Relaxed point defects in Mo2SCl2 (Cmcm)

Each is one defect in a periodic cell, named by the atoms that it adds and removes. Nearby atoms may have rearranged, and its site needn't be the most stable one. Unless it was free, the lattice is the bulk crystal's, which may come from another functional.

One interstitial H atom (Cl36HMo36S18, charge +1), loosely relaxed in r2SCAN+rVV10:
91
Lattice="0 0 -11.9191 8.1618 9.8454 0 8.1618 -9.8454 0" pbc="T T T"
Cl 5.661 1.646 -11.256
Mo 8.159 -4.963 -11.21
Cl 5.665 -4.912 -11.23
Cl 10.654 -4.911 -11.23
Cl 2.497 -1.618 -11.226
Cl 13.83 -1.622 -11.225
Mo 8.154 1.579 -11.231
Cl 10.648 1.639 -11.249
Mo 8.164 8.177 -11.206
Mo 6.84 -2.742 -10.701
Mo 9.477 -2.742 -10.7
Mo 1.321 0.553 -10.696
Mo 15.005 0.551 -10.696
Mo 6.839 3.806 -10.721
Mo 9.469 3.803 -10.712
S 8.158 -0.764 -10.355
S 8.163 5.795 -10.379
S 8.162 -7.319 -10.348
S 8.159 -3.92 -8.935
Cl 5.138 -2.116 -8.935
Cl 11.181 -2.117 -8.933
Cl 3.02 1.199 -8.929
Cl 13.306 1.187 -8.93
S 8.144 2.606 -8.949
Cl 5.121 4.431 -8.937
Cl 11.17 4.416 -8.938
S 8.166 9.223 -8.934
H 7.044 5.607 -8.109
S 8.159 -7.312 -7.517
S 8.16 -0.767 -7.525
S 8.284 5.827 -7.503
Mo 6.84 -2.742 -7.173
Mo 9.478 -2.742 -7.171
Mo 1.321 0.569 -7.169
Mo 15.007 0.562 -7.172
Mo 6.82 3.759 -7.175
Mo 9.476 3.779 -7.196
Mo 8.158 -4.96 -6.659
Cl 13.841 -1.623 -6.651
Mo 8.158 1.57 -6.655
Mo 8.171 8.208 -6.663
Cl 5.664 -4.911 -6.642
Cl 10.653 -4.911 -6.639
Cl 2.501 -1.605 -6.638
Cl 5.664 1.633 -6.638
Cl 10.649 1.639 -6.645
Cl 5.664 -1.636 -5.268
Cl 10.655 -1.637 -5.267
Cl 2.491 1.666 -5.258
Cl 13.828 1.653 -5.265
Cl 5.658 4.904 -5.286
Cl 10.649 4.908 -5.288
Mo 8.148 4.972 -5.258
Mo 8.159 -8.131 -5.244
Mo 8.159 -1.591 -5.246
Mo 6.84 -3.807 -4.737
Mo 9.477 -3.807 -4.735
Mo 1.321 -0.506 -4.731
Mo 15.007 -0.513 -4.735
Mo 6.845 2.746 -4.737
Mo 9.471 2.751 -4.745
S 8.158 -5.78 -4.387
S 8.162 0.776 -4.389
S 8.168 7.345 -4.404
S 8.16 -9.181 -2.973
Cl 5.137 -4.442 -2.98
Cl 11.18 -4.443 -2.977
S 8.158 -2.628 -2.977
Cl 3.019 -1.137 -2.976
Cl 13.309 -1.146 -2.98
Cl 5.145 2.119 -2.995
Cl 11.172 2.125 -2.998
S 8.162 3.941 -2.987
S 8.158 -5.785 -1.561
S 8.158 0.772 -1.577
S 8.164 7.346 -1.556
Mo 6.84 -3.81 -1.215
Mo 9.477 -3.81 -1.215
Mo 1.318 -0.515 -1.209
Mo 15.006 -0.518 -1.21
Mo 9.478 2.747 -1.228
Mo 6.842 2.75 -1.231
Mo 8.161 -8.138 -0.699
Cl 5.663 -1.64 -0.685
Mo 8.158 -1.59 -0.708
Cl 10.653 -1.64 -0.686
Cl 2.492 1.656 -0.681
Cl 13.828 1.65 -0.679
Cl 5.664 4.919 -0.696
Cl 10.652 4.913 -0.683
Mo 8.158 4.974 -0.716

One interstitial H atom (Cl36HMo36S18, charge -1), loosely relaxed in r2SCAN+rVV10:
91
Lattice="0 0 -11.9191 8.1618 9.8454 0 8.1618 -9.8454 0" pbc="T T T"
Cl 10.602 -4.967 -11.271
Mo 8.107 -4.974 -11.23
Cl 5.616 -4.869 -11.225
Cl 2.413 -1.726 -11.18
Cl 13.795 -1.636 -11.21
Mo 8.223 1.618 -11.182
Cl 10.699 1.694 -11.213
Mo 8.124 8.186 -11.208
Cl 5.784 1.653 -11.133
Mo 9.47 -2.775 -10.71
Mo 6.839 -2.718 -10.692
Mo 1.328 0.55 -10.741
Mo 14.97 0.553 -10.698
Mo 6.882 3.829 -10.669
Mo 9.507 3.859 -10.686
S 8.155 -7.325 -10.375
S 8.205 -0.764 -10.349
S 8.165 5.821 -10.339
S 8.144 -3.92 -8.938
Cl 11.181 -2.168 -8.936
Cl 5.142 -2.068 -8.929
Cl 3.003 1.184 -8.908
Cl 13.275 1.183 -8.909
S 8.206 2.66 -8.917
Cl 5.154 4.45 -8.922
Cl 11.199 4.49 -8.909
S 8.154 9.255 -8.941
S 8.137 -7.313 -7.51
S 8.18 -0.752 -7.518
S 8.166 5.808 -7.509
Mo 9.468 -2.751 -7.169
Mo 6.841 -2.72 -7.177
Mo 1.3 0.558 -7.164
Mo 14.991 0.553 -7.167
Mo 6.86 3.824 -7.165
Mo 9.493 3.839 -7.156
Mo 8.131 -4.958 -6.657
Cl 13.814 -1.625 -6.656
Mo 8.146 8.181 -6.67
Cl 5.639 -4.881 -6.647
Cl 10.628 -4.927 -6.628
Cl 2.48 -1.616 -6.648
Mo 8.184 1.609 -6.649
Cl 5.686 1.653 -6.635
Cl 10.677 1.671 -6.621
Cl 10.654 -1.651 -5.265
Cl 5.664 -1.598 -5.28
Cl 13.81 1.651 -5.253
Cl 5.668 4.925 -5.268
Cl 10.657 4.954 -5.25
Mo 8.142 -8.147 -5.232
Mo 8.16 -1.574 -5.249
Cl 2.477 1.651 -5.243
Mo 8.163 4.992 -5.24
Mo 6.817 -3.779 -4.743
Mo 9.448 -3.808 -4.73
Mo 1.295 -0.523 -4.734
Mo 14.989 -0.521 -4.735
Mo 6.861 2.762 -4.729
Mo 9.489 2.776 -4.724
S 8.115 -5.771 -4.391
S 8.185 0.788 -4.38
S 8.14 7.346 -4.398
S 8.144 -9.195 -2.964
Cl 11.136 -4.479 -2.976
Cl 5.09 -4.371 -2.993
S 8.131 -2.609 -2.977
Cl 2.978 -1.245 -3.024
Cl 13.269 -1.178 -3.005
Cl 5.181 2.133 -2.966
Cl 11.197 2.159 -2.973
S 8.165 3.944 -2.96
S 8.036 -5.751 -1.577
S 8.13 7.349 -1.561
S 8.205 0.793 -1.535
Mo 6.789 -3.761 -1.212
Mo 9.424 -3.827 -1.23
Mo 1.317 -0.524 -1.204
Mo 14.956 -0.533 -1.217
Mo 6.873 2.757 -1.177
Mo 9.504 2.786 -1.198
H 9.598 -7.545 -0.978
Mo 8.032 -8.101 -0.744
Cl 10.656 -1.679 -0.693
Cl 5.664 -1.572 -0.652
Mo 8.162 -1.577 -0.698
Cl 13.663 1.561 -0.655
Mo 8.166 5.002 -0.685
Cl 10.66 4.964 -0.684
Cl 5.669 4.912 -0.648
Cl 3.176 0.97 -0.497

One interstitial H atom (Cl36HMo36S18, atomic moments summing to 0.9 μB), loosely relaxed in r2SCAN+rVV10:
91
Lattice="0 0 -11.9191 8.1618 9.8454 0 8.1618 -9.8454 0" pbc="T T T"
Cl 10.609 -4.963 -11.255
Mo 8.117 -4.979 -11.186
Cl 5.624 -4.879 -11.202
Cl 2.412 -1.731 -11.192
Cl 13.794 -1.619 -11.222
Mo 8.218 1.621 -11.18
Cl 10.696 1.699 -11.208
Mo 8.12 8.187 -11.216
Cl 5.771 1.656 -11.143
Mo 9.472 -2.774 -10.703
Mo 6.837 -2.721 -10.683
Mo 1.358 0.532 -10.724
Mo 14.972 0.567 -10.713
Mo 6.877 3.833 -10.674
Mo 9.505 3.863 -10.686
S 8.228 -7.358 -10.394
S 8.201 -0.767 -10.347
S 8.159 5.828 -10.344
S 8.146 -3.927 -8.93
Cl 11.175 -2.154 -8.937
Cl 5.148 -2.063 -8.927
Cl 3.019 1.156 -8.907
Cl 13.293 1.201 -8.929
S 8.201 2.664 -8.918
Cl 5.154 4.451 -8.924
Cl 11.193 4.497 -8.909
S 8.148 9.251 -8.946
S 8.136 -7.314 -7.546
S 8.179 -0.76 -7.513
S 8.162 5.813 -7.505
Mo 9.472 -2.755 -7.165
Mo 6.838 -2.726 -7.173
Mo 1.303 0.563 -7.168
Mo 14.989 0.563 -7.171
Mo 6.857 3.826 -7.163
Mo 9.491 3.842 -7.154
Mo 8.133 -4.968 -6.665
Cl 13.814 -1.613 -6.655
Mo 8.184 1.61 -6.652
Mo 8.145 8.185 -6.67
Cl 5.64 -4.886 -6.647
Cl 10.629 -4.931 -6.628
Cl 2.478 -1.61 -6.646
Cl 5.688 1.653 -6.635
Cl 10.677 1.674 -6.626
Cl 10.653 -1.659 -5.263
Cl 5.665 -1.609 -5.277
Cl 2.478 1.657 -5.252
Cl 13.813 1.656 -5.257
Cl 5.668 4.923 -5.261
Mo 8.146 -8.129 -5.232
Mo 8.16 -1.58 -5.246
Mo 8.162 4.989 -5.235
Cl 10.656 4.952 -5.246
Mo 6.816 -3.79 -4.74
Mo 9.452 -3.817 -4.729
Mo 1.298 -0.514 -4.739
Mo 14.989 -0.515 -4.74
Mo 6.861 2.759 -4.728
Mo 9.491 2.773 -4.725
S 8.117 -5.774 -4.373
S 8.185 0.783 -4.382
S 8.143 7.356 -4.401
S 8.154 -9.186 -2.97
Cl 11.132 -4.479 -2.969
Cl 5.095 -4.372 -2.981
S 8.131 -2.619 -2.97
Cl 2.966 -1.234 -3.009
Cl 13.281 -1.183 -3.008
Cl 5.177 2.127 -2.964
Cl 11.196 2.155 -2.97
S 8.166 3.941 -2.961
S 8.035 -5.741 -1.573
S 8.133 7.36 -1.565
S 8.203 0.787 -1.532
Mo 6.785 -3.768 -1.197
Mo 9.431 -3.835 -1.22
Mo 1.312 -0.513 -1.2
Mo 14.956 -0.532 -1.228
Mo 6.869 2.754 -1.181
Mo 9.503 2.783 -1.197
H 9.545 -7.542 -0.993
Mo 8 -8.07 -0.789
Cl 10.653 -1.684 -0.688
Mo 8.16 -1.583 -0.692
Cl 13.642 1.541 -0.673
Cl 5.67 4.913 -0.657
Mo 8.165 4.997 -0.692
Cl 10.66 4.962 -0.686
Cl 5.663 -1.578 -0.642
Cl 3.164 0.99 -0.482
